Relaxed structures: Fm-3m ZrO2(111) on R3m InSe(0001)

4 cells of ZrO2(111) on 3 of InSe(0001), with [1-10] along [10-10]; the film is strained by −3.0% and −3.0% in the plane and +3.6% along its normal. The learned potential PET-MAD placed the film on the substrate, for up to three pairs of terminations. DFT then relaxed up to 6 Å on each side of the interface, with the rest of the substrate held and the rest of the film rigid, and the same atoms of each slab alone.

The strained slab of Fm-3m ZrO2(111) alone (56 O and 28 Zr atoms), relaxed in r2SCAN+rVV10:
84
Lattice="0 6.9663 0 -6.033 -3.4832 0 0 0 33.6" pbc="T T F"
O -5.049 -1.8 6.863
O -2.03 -0.057 6.863
O -5.047 1.684 6.861
O -2.03 3.424 6.863
Zr -4.042 -0.059 7.712
Zr -1.025 1.684 7.71
Zr -4.043 3.424 7.711
Zr -1.025 5.166 7.711
O -3.038 1.683 8.496
O -0.019 3.427 8.496
O -3.037 5.167 8.494
O -0.019 6.907 8.496
O -4.042 -0.059 9.925
O -1.026 1.684 9.923
O -4.041 3.426 9.925
O -1.027 5.167 9.925
Zr -3.037 1.683 10.713
Zr -0.021 3.425 10.713
Zr -3.037 5.167 10.713
Zr -0.021 6.908 10.713
O -5.049 -1.8 11.499
O -2.031 -0.057 11.499
O -5.048 1.684 11.497
O -2.031 3.424 11.499
O -3.037 1.684 12.98
O -0.021 3.425 12.98
O -3.037 5.167 12.98
O -0.021 6.909 12.98
Zr -5.048 -1.799 13.76
Zr -2.032 -0.058 13.76
Zr -5.048 1.684 13.76
Zr -2.032 3.425 13.76
O -4.043 -0.058 14.541
O -1.027 1.684 14.541
O -4.043 3.425 14.541
O -1.027 5.167 14.541
O -5.048 -1.799 16.02
O -2.032 -0.058 16.02
O -5.048 1.684 16.02
O -2.032 3.426 16.02
Zr -4.043 -0.058 16.8
Zr -1.026 1.684 16.8
Zr -4.043 3.425 16.8
Zr -1.026 5.167 16.8
O -3.038 1.684 17.581
O -0.021 3.425 17.581
O -3.038 5.167 17.581
O -0.021 6.909 17.581
O -4.043 -0.058 19.06
O -1.026 1.684 19.06
O -4.043 3.426 19.06
O -1.026 5.167 19.06
Zr -3.037 1.684 19.84
Zr -0.021 3.425 19.84
Zr -3.037 5.167 19.84
Zr -0.021 6.909 19.84
O -5.049 -1.799 20.621
O -2.032 -0.058 20.621
O -5.049 1.684 20.621
O -2.032 3.425 20.621
O -3.037 1.685 22.095
O -0.021 3.427 22.095
O -3.037 5.168 22.095
O -0.021 6.91 22.095
Zr -5.052 -1.799 22.872
Zr -2.035 -0.057 22.872
Zr -5.052 1.685 22.872
Zr -2.035 3.426 22.872
O -4.043 -0.057 23.659
O -1.027 1.685 23.659
O -4.043 3.427 23.659
O -1.027 5.168 23.659
O -5.048 -1.802 25.085
O -2.032 -0.061 25.085
O -5.048 1.681 25.085
O -2.032 3.423 25.085
Zr -4.045 -0.064 25.871
Zr -1.029 1.677 25.871
Zr -4.045 3.419 25.871
Zr -1.029 5.16 25.871
O -3.036 1.683 26.724
O -0.02 3.425 26.724
O -3.036 5.166 26.724
O -0.02 6.908 26.724
